Relaxed point defects in AgTaP4O13 (P212121)

Each is one defect in a periodic cell, named by the atoms that it adds and removes. Nearby atoms may have rearranged, and its site needn't be the most stable one. Unless it was free, the lattice is the bulk crystal's, which may come from another functional.

One interstitial Mg atom (Ag8MgO104P32Ta8, charge +1, atomic moments summing to 0.8 μB), loosely relaxed in r2SCAN:
153
Lattice="7.0985 -8.304 0 -7.0985 -8.304 0 0 0 -17.4578" pbc="T T T"
O -3.51 -6.587 -17.252
O 3.668 -6.479 -17.243
Ag -1.439 -2.297 -17.216
Ag -1.495 -10.729 -17.126
O 4.137 -8.892 -16.487
O -3.222 -8.969 -16.31
P -0.427 -14.031 -16.167
O -1.343 -7.321 -16.168
P -0.426 -6.033 -16.168
O 2.742 -11.676 -16.085
P -2.931 -7.55 -16.135
P 4.239 -7.474 -16.146
O 2.847 -3.453 -16.139
O 0.432 -1.383 -16
O -1.105 -12.765 -15.883
O 0.518 -9.592 -15.93
O 5.733 -7.007 -15.938
O 0.871 -6.349 -15.473
O -1.201 -4.912 -15.549
O 0.854 -14.344 -15.421
O 3.505 -7.079 -14.86
O -3.377 -6.854 -14.833
P 2.833 -3.394 -14.681
P 2.78 -11.598 -14.63
P 0.71 -1.372 -14.556
P 0.66 -9.624 -14.472
O 1.605 -2.582 -14.063
O -3.048 -11.054 -13.99
O 4.115 -11.021 -14.047
O -5.676 -8.436 -14.008
Mg -2.406 -5.199 -14.034
O 2.62 -4.745 -13.957
O 2.76 -12.962 -13.873
O 1.632 -10.776 -13.936
O 1.259 -8.37 -13.808
Ta 1.969 -6.55 -13.756
O -0.619 -9.938 -13.697
Ta -5.256 -6.542 -13.725
O -0.545 -1.595 -13.676
O 0.448 -5.874 -12.724
O 0.494 -14.1 -12.559
O -1.294 -4.158 -12.573
Ta -1.956 -10.593 -12.457
Ta 5.179 -10.48 -12.459
O -1.205 -12.377 -12.343
O -2.63 -8.773 -12.293
O 4.507 -8.708 -12.308
O -1.885 -6.422 -12.317
O 5.28 -6.423 -12.159
O 2.903 -6.883 -12.11
O -4.256 -6.965 -12.033
P -0.712 -5.413 -11.831
P -0.702 -13.686 -11.704
P -2.92 -7.47 -11.524
P 4.226 -7.4 -11.503
O -3.442 -11.153 -11.274
O 3.704 -11.088 -11.286
O -0.754 -10.184 -10.911
O -0.704 -1.998 -10.942
O -0.474 -5.326 -10.397
O -0.486 -13.666 -10.253
O 1.434 -11.089 -10.271
O -5.983 -8.629 -10.279
O 1.117 -8.553 -10.31
O 1.438 -2.867 -10.184
P 0.462 -9.838 -10.071
O 4.29 -7.555 -10.056
O -2.658 -7.491 -10.09
P -4.147 -11.619 -10.009
P 2.928 -11.556 -10.047
P 0.481 -1.616 -10.039
O 3.014 -12.986 -9.766
O 3.036 -4.74 -9.699
Ag 1.494 -14.809 -9.074
Ag 1.489 -6.539 -9.051
O -3.576 -10.645 -8.897
O 3.455 -10.602 -8.893
O -0.017 -10.073 -8.572
O -0.092 -1.827 -8.58
Ag -2.021 -5.884 -8.353
Ag -2.035 -14.211 -8.33
O 6.589 -7.725 -7.765
O -0.512 -7.703 -7.711
O 0.765 -13.166 -7.379
P -3.049 -10.859 -7.404
P 4.017 -10.843 -7.416
P -0.589 -9.134 -7.421
O 0.705 -4.88 -7.396
P -0.617 -0.842 -7.438
O -2.096 -9.596 -7.252
O 4.97 -9.58 -7.251
O -2.379 -12.136 -7.181
O 3.052 -7.072 -7.182
O -3.999 -7.019 -7.174
O -2.395 -3.815 -7.237
O -4.257 -10.522 -6.551
O 2.838 -10.529 -6.517
O 0.144 -9.612 -6.178
O 0.129 -1.314 -6.203
P 0.692 -13.263 -5.924
P 0.661 -4.965 -5.938
P -4.256 -7.001 -5.729
P 2.817 -7.011 -5.734
O 1.768 -14.242 -5.268
O -0.62 -13.829 -5.336
O 1.722 -5.96 -5.292
O -0.646 -5.507 -5.318
O 0.947 -3.655 -5.172
O 0.948 -11.957 -5.141
O -4.764 -8.32 -5.116
O 2.345 -8.32 -5.068
Ta -5.464 -10.143 -5.005
Ta 1.633 -10.144 -4.968
O -3.051 -6.593 -4.852
O 4.024 -6.534 -4.904
Ta -1.653 -14.236 -3.759
O -4.12 -10.788 -3.78
O 2.972 -10.781 -3.731
Ta -1.639 -5.945 -3.726
O -2.257 -12.378 -3.621
O 6.104 -7.764 -3.644
O -2.315 -4.117 -3.581
O -0.904 -7.737 -3.545
O 0.542 -1.378 -3.481
O 5.233 -10.011 -3.438
O -1.893 -9.945 -3.444
O 0.538 -9.712 -3.435
P -2.852 -11.113 -2.972
P 4.24 -11.132 -2.937
P 6.373 -9.059 -2.857
P -0.717 -9.077 -2.801
O -0.075 -13.776 -2.62
O -0.055 -5.383 -2.596
O 4.264 -6.259 -2.156
O -2.763 -6.312 -2.106
O -4.607 -8.023 -1.618
O -3.05 -11.184 -1.518
O 4.062 -11.183 -1.477
O 2.428 -7.926 -1.51
O 2.122 -13.799 -1.434
O 6.375 -8.929 -1.402
P 0.61 -13.315 -1.344
O -0.746 -9.016 -1.34
P -3.992 -6.733 -1.315
P 3.098 -6.65 -1.269
O 2.103 -5.399 -1.33
P 0.598 -4.932 -1.308
O 0.551 -11.885 -1.042
O 0.485 -3.519 -0.947
Ag -5.023 -10.061 -0.409
Ag 2.028 -10.038 -0.405
O -0.047 -14.248 -0.241
O -0.117 -5.875 -0.224

One interstitial Al atom (Ag8AlO104P32Ta8, charge +3), loosely relaxed in r2SCAN:
153
Lattice="7.0985 -8.304 0 -7.0985 -8.304 0 0 0 -17.4578" pbc="T T T"
Ag -2.82 -10.568 -17.368
O 0.289 -5.793 -17.396
O -3.752 -6.643 -17.178
Al 0.586 -10.982 -17.133
Ag -1.27 -2.16 -16.92
O -0.484 -12.232 -16.269
O 4.441 -8.326 -16.336
O -1.512 -4.319 -16.273
P -0.375 -13.734 -16.185
O 2.251 -11.317 -16.169
P 4.129 -6.909 -16.135
O -1.487 -6.839 -16.067
P -0.643 -5.486 -16.136
O -2.973 -8.818 -16.05
P -2.979 -7.358 -15.976
O 0.272 -9.635 -15.943
O 2.76 -3.453 -15.943
O 0.604 -0.943 -15.924
O -1.698 -14.348 -15.651
O 0.746 -14.264 -15.36
O 3.048 -6.568 -15.147
O 0.324 -5.536 -14.981
O -3.645 -6.755 -14.764
P 2.625 -11.353 -14.697
P -4.263 -11.515 -14.496
P 0.494 -9.399 -14.472
P 0.736 -1.083 -14.462
O 4.02 -10.881 -14.307
O 0.925 -7.988 -14.147
O 2.389 -12.695 -14.015
O -5.239 -10.377 -13.982
O -2.917 -11.044 -13.944
O 1.656 -10.34 -13.947
O -5.976 -8.078 -13.751
O -0.518 -1.673 -13.802
Ta -5.246 -6.274 -13.653
Ta 1.695 -6.214 -13.668
O -0.678 -9.76 -13.6
O 2.434 -4.429 -13.631
Ta 5.136 -10.542 -12.625
O 4.586 -8.677 -12.558
O 0.438 -13.996 -12.549
O -1.407 -4.131 -12.542
O 2.887 -6.951 -12.373
Ta -1.987 -10.487 -12.31
O 0.47 -5.736 -12.281
O -1.201 -12.27 -12.217
O -2.81 -8.716 -12.198
O 5.218 -6.321 -12.244
O -4.185 -6.671 -12.134
O -1.757 -6.54 -12.037
P -0.784 -13.64 -11.657
P 4.208 -7.437 -11.711
P -0.871 -5.285 -11.649
O 3.608 -10.951 -11.461
P -2.976 -7.375 -11.451
O -3.442 -11.123 -11.197
O -0.814 -1.937 -11.056
O -0.779 -10.036 -10.822
O 1.445 -10.936 -10.278
O -6.128 -8.576 -10.312
O 4.21 -7.629 -10.268
O 1.351 -2.805 -10.349
O -0.546 -13.74 -10.219
P 2.93 -11.491 -10.19
O -0.797 -4.998 -10.215
O 1.041 -8.415 -10.134
P 0.357 -1.584 -10.133
O 2.942 -12.934 -10.008
P 0.459 -9.742 -9.969
O -3.043 -7.448 -9.994
P 2.797 -3.347 -10.045
O 2.812 -4.791 -9.848
Ag -5.374 -6.628 -9.055
O 3.629 -10.656 -9.03
Ag 1.224 -6.395 -8.98
O -3.808 -10.787 -8.805
O -0.159 -1.9 -8.664
O 0.003 -10.125 -8.496
Ag 5.045 -6.241 -8.452
Ag -1.905 -5.973 -8.288
O 6.637 -7.903 -7.555
P 3.984 -10.953 -7.504
O -0.623 -7.862 -7.477
O -2.334 -12.399 -7.423
P -3.062 -11.139 -7.438
O 2.959 -7.261 -7.364
P -0.574 -1.046 -7.386
O 1.078 -13.445 -7.33
P -0.663 -9.308 -7.307
O -2.149 -9.854 -7.247
O 5.009 -9.782 -7.172
O -2.593 -3.979 -7.217
O -3.694 -7.178 -7.082
O 0.533 -4.981 -7.143
O 2.712 -10.532 -6.756
O -4.175 -10.949 -6.408
O 0.233 -1.659 -6.233
O 0.045 -9.856 -6.063
P 0.996 -13.498 -5.876
P 2.897 -7.183 -5.902
P -4.025 -7.25 -5.661
P 0.755 -5.163 -5.708
O -0.304 -14.129 -5.295
O 2.092 -5.941 -5.338
O -4.727 -8.547 -5.21
O 2.308 -8.406 -5.166
O 4.267 -6.898 -5.225
O -4.975 -6.076 -5.152
O 1.119 -12.15 -5.136
Ta 1.708 -10.286 -5.09
O -0.314 -6.029 -4.974
Ta 1.723 -2.061 -4.969
O 0.943 -3.871 -4.878
O -2.83 -7.115 -4.667
O 3.242 -10.918 -4.076
Ta -1.613 -14.481 -3.963
O -2.255 -12.618 -3.999
O -2.237 -4.485 -3.809
O -3.933 -10.836 -3.694
O 6.129 -7.981 -3.594
Ta -1.516 -6.313 -3.515
O -1.585 -2.093 -3.53
O 0.83 -9.891 -3.355
O 0.725 -1.446 -3.395
P 4.382 -11.461 -3.206
O -1.568 -10.345 -3.224
P -2.688 -11.465 -3.068
P -0.647 -1 -2.871
O -0.795 -8.078 -2.788
O -0.244 -13.753 -2.586
P -0.401 -9.536 -2.527
O 4.161 -6.438 -2.45
O -0.199 -5.485 -2.331
O -2.781 -6.326 -1.959
O 4.073 -11.544 -1.759
O -2.78 -11.876 -1.65
O -5.223 -6.187 -1.632
O 2.121 -5.346 -1.579
O -4.102 -8.436 -1.525
P 0.616 -13.617 -1.382
O 6.316 -9.189 -1.408
P 3.11 -6.555 -1.377
O 2.387 -7.831 -1.253
P -3.921 -7.006 -1.252
P 0.648 -4.924 -1.217
O -0.204 -9.928 -1.073
O 1.015 -12.243 -0.96
O 0.54 -3.485 -1.001
Ag 3.457 -9.714 -0.723
Ag -5.47 -9.883 -0.478
O -0.174 -14.321 -0.187
O 3.825 -6.133 -0.021

One interstitial Al atom (Ag8AlO104P32Ta8, charge +1), loosely relaxed in r2SCAN:
153
Lattice="7.0985 -8.304 0 -7.0985 -8.304 0 0 0 -17.4578" pbc="T T T"
O -0.106 -13.968 -17.366
O -3.398 -6.576 -17.367
O 3.615 -6.152 -17.308
Ag -1.495 -10.514 -17.1
Al 5.995 -9.463 -17.099
Ag 4.486 -11.242 -17.026
O 5.247 -7.904 -16.535
O -3.238 -8.937 -16.351
O -4.111 -11.776 -16.205
P -3.019 -7.503 -16.135
P 4.365 -6.806 -16.1
O -1.472 -7.213 -15.955
P -0.567 -5.898 -16.044
O 0.397 -1.088 -16.01
P -0.339 -13.446 -15.886
O 2.637 -12.044 -15.929
O 0.702 -9.381 -15.902
O -0.327 -12 -15.712
O -1.297 -4.692 -15.674
O -1.829 -13.949 -15.562
O 0.685 -6.256 -15.261
O 0.599 -14.296 -15.049
O 3.371 -7.115 -15.017
O -3.752 -6.887 -14.95
P 2.875 -3.374 -14.751
P 2.764 -11.741 -14.496
P 0.739 -9.573 -14.451
P 0.663 -1.286 -14.543
O 1.645 -2.466 -14.274
O 4.064 -11.054 -14.031
O -3.03 -11.049 -14.014
O 2.591 -4.697 -14.018
O 1.658 -10.76 -13.934
O -5.83 -8.355 -13.881
O -0.591 -9.925 -13.762
O -0.58 -1.684 -13.762
O 1.287 -8.35 -13.669
Ta 1.896 -6.508 -13.71
O 2.597 -12.981 -13.601
Ta -5.178 -6.496 -13.604
O -1.16 -12.499 -12.486
Ta -1.87 -10.655 -12.507
O 0.577 -5.797 -12.519
Ta -1.931 -2.328 -12.49
O -1.236 -4.156 -12.406
O 0.604 -14.232 -12.328
O -2.546 -8.85 -12.287
O 4.49 -8.815 -12.328
O 3.029 -6.851 -12.2
O -1.679 -6.575 -12.191
O 5.423 -6.582 -12.164
O -4.071 -6.985 -12.124
P -0.702 -13.739 -11.68
P -0.692 -5.426 -11.722
P -2.759 -7.538 -11.515
P 4.274 -7.498 -11.548
O -3.339 -11.202 -11.278
O 3.661 -11.182 -11.33
O -0.631 -10.309 -11
O -0.724 -1.951 -10.942
O 1.14 -8.612 -10.275
O -6.05 -8.534 -10.293
O -0.505 -5.339 -10.27
O 1.484 -2.752 -10.282
O -0.62 -13.552 -10.227
O 1.484 -11.148 -10.128
P 0.498 -9.905 -10.063
O -2.68 -7.613 -10.061
O 4.289 -7.596 -10.094
P 0.464 -1.551 -10.073
P -4.142 -11.594 -10.044
P 2.981 -11.642 -10.047
O -4.066 -4.768 -9.747
O 2.959 -4.71 -9.707
Ag 1.42 -6.497 -9.089
Ag 1.371 -14.771 -9.027
O 3.669 -10.706 -8.965
O -3.582 -10.636 -8.905
O -0.128 -10.106 -8.613
O -0.032 -1.808 -8.577
Ag -2.053 -14.202 -8.376
Ag -2.057 -5.925 -8.36
O -0.501 -7.72 -7.714
O 6.549 -7.744 -7.717
P 4.035 -10.901 -7.43
P -3.078 -10.845 -7.411
P -0.623 -9.151 -7.444
P -0.593 -0.869 -7.418
O -4.1 -7.109 -7.253
O 3.092 -6.982 -7.324
O 0.706 -4.815 -7.338
O 0.716 -13.181 -7.246
O -2.421 -12.122 -7.154
O 5.013 -9.669 -7.209
O -2.135 -9.575 -7.243
O -2.475 -3.896 -7.112
O 2.758 -10.49 -6.706
O -4.293 -10.49 -6.562
O 0.113 -9.668 -6.212
O 0.16 -1.319 -6.172
P 2.912 -6.947 -5.869
P 0.77 -4.926 -5.884
P 0.815 -13.259 -5.79
P -4.188 -7.026 -5.792
O 2.051 -14.112 -5.251
O 2.27 -8.207 -5.26
O 2.023 -5.752 -5.337
O -0.412 -5.646 -5.2
O -0.371 -13.966 -5.077
Ta 1.681 -10.068 -5.08
O -4.795 -8.264 -5.086
O -2.854 -6.763 -5.071
O 4.203 -6.691 -5.061
O 0.954 -3.614 -5.093
O 1.041 -11.926 -5.042
Ta -5.42 -10.115 -4.984
O 3.265 -10.5 -4.048
O -2.35 -4.17 -3.901
O -3.988 -10.745 -3.831
Ta -1.644 -6.005 -3.769
Ta -1.663 -14.371 -3.714
O -2.251 -12.507 -3.738
O -1.676 -10.114 -3.48
O 0.706 -9.622 -3.463
O 5.947 -7.982 -3.471
O -0.917 -7.783 -3.455
O 0.602 -1.409 -3.391
P 4.16 -11.303 -3.091
P -2.738 -11.208 -3.055
O -1.697 -2.031 -2.877
P -0.604 -9.142 -2.802
P -0.656 -0.894 -2.701
O -0.333 -5.304 -2.439
O -0.299 -13.996 -2.329
O -2.991 -6.288 -2.315
O 4.086 -6.344 -2.266
O 3.519 -11.69 -1.83
O -2.918 -11.325 -1.6
O -4.586 -8.127 -1.578
O 1.938 -5.484 -1.505
O 1.949 -13.959 -1.311
O -0.626 -9.125 -1.34
P -4.052 -6.786 -1.35
P 2.996 -6.623 -1.252
P 0.517 -13.33 -1.236
O 0.536 -11.873 -1.228
O 2.445 -7.97 -1.207
P 0.472 -4.956 -1.199
O -0.438 -0.602 -1.248
O 0.516 -3.551 -0.803
Ag -4.809 -10.241 -0.503
Ag 1.994 -10.13 -0.348
O -0.087 -5.963 -0.106

One interstitial Al atom (Ag8AlO104P32Ta8, charge +2, atomic moments summing to 0.6 μB), loosely relaxed in r2SCAN:
153
Lattice="7.0985 -8.304 0 -7.0985 -8.304 0 0 0 -17.4578" pbc="T T T"
O 3.583 -6.227 -17.25
O -3.503 -6.571 -17.236
Ag -1.443 -10.594 -17.107
Ag -2.381 -3.255 -17.112
Al -1.017 -1.204 -17.141
O 4.985 -8.207 -16.6
O -3.159 -8.976 -16.391
O -4.1 -11.797 -16.204
P -2.961 -7.553 -16.107
P 4.326 -6.97 -16.094
P -0.503 -5.935 -16.096
P -0.263 -13.627 -15.996
O 2.679 -11.792 -16.026
O -1.412 -7.234 -16.031
O 0.354 -1.099 -15.993
O 0.675 -9.393 -15.885
O -0.339 -12.189 -15.769
O -1.241 -4.719 -15.733
O -1.679 -14.274 -15.599
O 0.788 -14.44 -15.266
O 0.735 -6.27 -15.298
O 3.385 -7.19 -14.951
O -3.595 -7.002 -14.84
P 2.862 -3.398 -14.75
P 2.765 -11.662 -14.561
P 0.655 -1.308 -14.518
P 0.698 -9.581 -14.432
O 1.56 -2.557 -14.314
O -3.097 -11.006 -13.997
O 4.053 -10.989 -14.047
O 2.624 -4.733 -14.021
O 1.617 -10.779 -13.925
O -5.761 -8.398 -13.908
O 2.626 -12.988 -13.79
O -0.64 -9.933 -13.773
O 1.247 -8.357 -13.653
Ta -5.127 -6.509 -13.66
Ta 1.894 -6.522 -13.68
O -0.604 -1.635 -13.74
O 0.539 -5.783 -12.568
O 0.545 -14.201 -12.549
O -1.224 -12.482 -12.488
Ta -1.917 -10.635 -12.489
Ta -1.963 -2.313 -12.464
O -1.263 -4.139 -12.43
O -2.585 -8.824 -12.26
O 4.46 -8.808 -12.272
O 3 -6.852 -12.153
O -1.71 -6.554 -12.192
O 5.394 -6.576 -12.189
O -4.11 -6.936 -12.102
P -0.7 -13.738 -11.755
P -0.716 -5.408 -11.743
P -2.793 -7.502 -11.498
P 4.268 -7.475 -11.512
O -3.383 -11.188 -11.271
O 3.63 -11.198 -11.347
O -0.642 -10.299 -11.012
O -0.747 -1.96 -10.944
O -0.492 -13.603 -10.311
O -6.048 -8.572 -10.295
O 1.132 -8.596 -10.301
O -0.49 -5.315 -10.298
O 1.441 -2.796 -10.266
O 1.474 -11.13 -10.113
P 0.488 -9.886 -10.076
O 4.317 -7.541 -10.058
P 0.445 -1.576 -10.065
P -4.171 -11.6 -10.032
P 2.962 -11.643 -10.045
O -2.711 -7.566 -10.045
O 3.014 -13.071 -9.741
O 2.972 -4.714 -9.69
Ag 1.441 -14.832 -9.056
Ag 1.42 -6.481 -9.085
O 3.689 -10.714 -8.982
O -3.628 -10.619 -8.906
O -0.149 -10.068 -8.629
O -0.073 -1.822 -8.58
Ag -1.967 -14.176 -8.385
Ag -2.023 -5.874 -8.36
O 6.575 -7.755 -7.682
O -0.496 -7.683 -7.711
P -0.649 -9.115 -7.466
P 4.031 -10.9 -7.439
P -3.061 -10.83 -7.437
P -0.609 -0.883 -7.408
O 0.717 -13.215 -7.326
O -2.166 -9.525 -7.28
O 3.082 -6.87 -7.29
O 0.627 -4.801 -7.324
O -2.344 -12.08 -7.212
O 4.982 -9.648 -7.208
O -4.021 -7.053 -7.225
O -2.459 -3.878 -7.092
O 2.729 -10.524 -6.738
O -4.267 -10.536 -6.55
O 0.07 -9.653 -6.23
O 0.14 -1.378 -6.174
P 0.757 -13.284 -5.868
P 0.655 -4.923 -5.871
P -4.216 -7.02 -5.774
P 2.828 -6.938 -5.849
O 1.946 -14.156 -5.261
O 2.299 -8.276 -5.312
O 1.779 -5.896 -5.297
O -0.475 -13.962 -5.203
O -0.61 -5.498 -5.195
O 0.974 -11.95 -5.117
Ta 1.638 -10.104 -5.134
O -4.816 -8.295 -5.142
O 0.965 -3.638 -5.069
Ta -5.415 -10.144 -5.008
O 4.056 -6.591 -4.968
O -2.95 -6.753 -4.935
O 3.188 -10.558 -4.038
Ta -1.674 -14.338 -3.759
O -4 -10.764 -3.814
O -2.18 -12.452 -3.708
Ta -1.687 -6.015 -3.698
O -2.574 -4.264 -3.618
O -1.729 -10.02 -3.489
O 0.688 -9.661 -3.495
O 5.903 -7.975 -3.537
O -0.84 -7.747 -3.483
O 0.644 -1.347 -3.396
O -1.635 -2.081 -3.138
P -2.728 -11.165 -3.046
P 4.118 -11.218 -3.03
P -0.588 -9.121 -2.827
P -0.678 -0.895 -2.808
O -0.154 -14.062 -2.487
O -0.275 -5.275 -2.472
O 4.2 -6.261 -2.178
O -2.897 -6.471 -2.148
O -2.889 -11.283 -1.588
O 3.598 -11.247 -1.648
O 2.009 -5.417 -1.491
O 2.052 -13.852 -1.352
O -0.601 -9.106 -1.362
O -4.755 -8.082 -1.439
P 0.547 -13.366 -1.338
O 0.468 -11.91 -1.296
O 6.506 -8.985 -1.32
O 2.473 -7.937 -1.332
P -4.075 -6.801 -1.254
P 3.042 -6.595 -1.263
P 0.518 -4.94 -1.226
O 0.501 -3.539 -0.786
Ag -4.759 -10.256 -0.49
Ag 1.716 -10.041 -0.439
O -0.027 -5.976 -0.153
O -0.11 -14.079 -0.057

One interstitial B atom (Ag8BO104P32Ta8, charge +3), loosely relaxed in r2SCAN:
153
Lattice="7.0985 -8.304 0 -7.0985 -8.304 0 0 0 -17.4578" pbc="T T T"
O 3.55 -6.518 -17.3
O -3.558 -6.549 -17.137
Ag -1.475 -2.354 -17.148
Ag -2.144 -11.196 -16.835
B 1.301 -11.286 -16.709
O 3.749 -8.981 -16.62
O -2.942 -8.951 -16.455
P 3.999 -7.579 -16.232
P -0.548 -14.383 -16.076
O 0.549 -10.286 -16.065
P -2.925 -7.542 -16.065
O 5.564 -7.315 -16.067
P -0.566 -5.698 -16.13
O 2.385 -11.834 -16.017
O 2.841 -3.701 -15.958
O 0.621 -1.335 -16
O -1.427 -7.027 -15.92
O -1.335 -4.472 -15.927
O -1.153 -13.095 -15.727
O 0.696 -14.816 -15.338
O 0.673 -5.949 -15.281
O 3.341 -7.107 -14.956
O -3.671 -7.17 -14.791
P 0.565 -9.838 -14.553
P 2.684 -11.809 -14.47
P 2.751 -3.547 -14.504
P 0.645 -1.509 -14.546
O 1.061 -8.446 -14.359
O 4.002 -11.199 -14.135
O -0.781 -10.096 -13.976
O 1.459 -2.759 -14.021
O 2.449 -13.165 -13.904
O 1.569 -10.849 -13.872
O -0.719 -1.765 -13.896
O -3.193 -11.092 -13.835
O -5.837 -8.622 -13.762
Ta 1.799 -6.605 -13.77
Ta -5.285 -6.787 -13.661
O 2.59 -4.856 -13.687
O 0.345 -14.401 -12.657
O 0.368 -6.155 -12.594
O -1.226 -12.514 -12.453
O -1.174 -4.234 -12.505
Ta -1.899 -2.418 -12.51
Ta -1.945 -10.69 -12.403
O 4.532 -8.915 -12.331
O 2.787 -7.25 -12.276
O 5.087 -6.514 -12.252
O -2.555 -8.847 -12.241
O -4.259 -7.076 -12.092
O -1.955 -6.491 -12.087
P -0.834 -13.858 -11.795
P -0.764 -5.521 -11.742
P 4.136 -7.612 -11.586
O 3.666 -11.304 -11.404
P -2.927 -7.567 -11.449
O -0.456 -10.271 -11.195
O -3.231 -11.183 -11.065
O -0.671 -2.063 -11.048
O -0.556 -13.819 -10.36
O -5.991 -8.651 -10.423
O 1.309 -8.667 -10.299
O -0.462 -5.367 -10.319
O 1.503 -2.88 -10.317
P 0.511 -1.649 -10.153
P 3.031 -11.704 -10.065
O 1.53 -11.219 -10.125
P 0.603 -9.931 -10.142
O 4.177 -7.647 -10.133
O -2.911 -7.678 -9.997
P -4.139 -11.644 -9.909
O -3.993 -4.82 -9.73
O 3.036 -4.768 -9.631
O 3.757 -10.73 -9.049
Ag -5.474 -6.666 -9.036
Ag 1.532 -6.538 -9.017
O -0.179 -10.102 -8.772
O -3.76 -10.655 -8.745
O -0.019 -1.858 -8.676
Ag -1.921 -14.18 -8.386
Ag -2.014 -5.829 -8.343
O -0.52 -7.653 -8.058
O -0.393 -16.047 -7.873
P -0.617 -9.053 -7.655
P 4.126 -10.831 -7.498
P -0.51 -0.854 -7.531
O 0.721 -13.342 -7.41
P -3.027 -10.782 -7.328
O 5.073 -9.573 -7.33
O -2.095 -9.493 -7.34
O 0.753 -4.793 -7.287
O 3.254 -6.757 -7.155
O -2.314 -12.039 -7.132
O -3.839 -6.994 -7.066
O -2.369 -3.799 -7.115
O 2.848 -10.403 -6.79
O -4.133 -10.399 -6.363
O 0.222 -9.416 -6.437
O 0.232 -1.312 -6.285
P 0.79 -13.212 -5.959
P 0.746 -4.86 -5.829
P 2.951 -6.838 -5.723
P -4.157 -6.902 -5.638
O 0.955 -11.797 -5.389
O 1.999 -13.985 -5.263
O -0.416 -13.784 -5.157
Ta 1.676 -10.001 -5.248
O 2.476 -8.208 -5.217
O 1.847 -5.837 -5.204
O -0.54 -5.451 -5.177
O 1.019 -3.553 -5.055
O -4.846 -8.142 -5.031
Ta -5.452 -10.008 -4.943
O 4.137 -6.435 -4.792
O -2.958 -6.591 -4.701
O 3.006 -10.691 -3.998
Ta -1.596 -14.037 -3.693
O -2.212 -12.166 -3.703
O -4.094 -10.549 -3.653
O 0.545 -9.577 -3.734
Ta -1.579 -5.817 -3.613
O -2.272 -3.968 -3.523
O 0.472 -1.253 -3.46
O 5.15 -9.779 -3.393
O 6.182 -7.524 -3.306
O -1.849 -9.751 -3.223
O -0.807 -7.581 -3.233
P 4.164 -10.97 -3.043
P -2.812 -10.967 -2.929
P -0.515 -9.018 -2.779
P 6.353 -8.953 -2.734
O -0.064 -5.158 -2.497
O -0.104 -13.239 -2.353
O 4.351 -5.902 -2.062
O -2.739 -6.112 -1.961
O 2.536 -7.679 -1.89
O 3.772 -10.986 -1.606
O -4.526 -7.933 -1.607
O -3.017 -11.202 -1.489
O -0.16 -9.231 -1.358
P 3.121 -6.44 -1.372
O 2.107 -13.741 -1.286
O 6.358 -9.007 -1.27
O 2.113 -5.236 -1.322
P -3.928 -6.661 -1.22
P 0.596 -4.828 -1.179
P 0.634 -13.343 -1.073
Ag 2.073 -9.65 -0.806
O 0.506 -3.443 -0.716
Ag -5.018 -9.979 -0.432
O 0.684 -11.995 -0.291
O -0.063 -14.392 -0.161
O -0.03 -5.893 -0.164
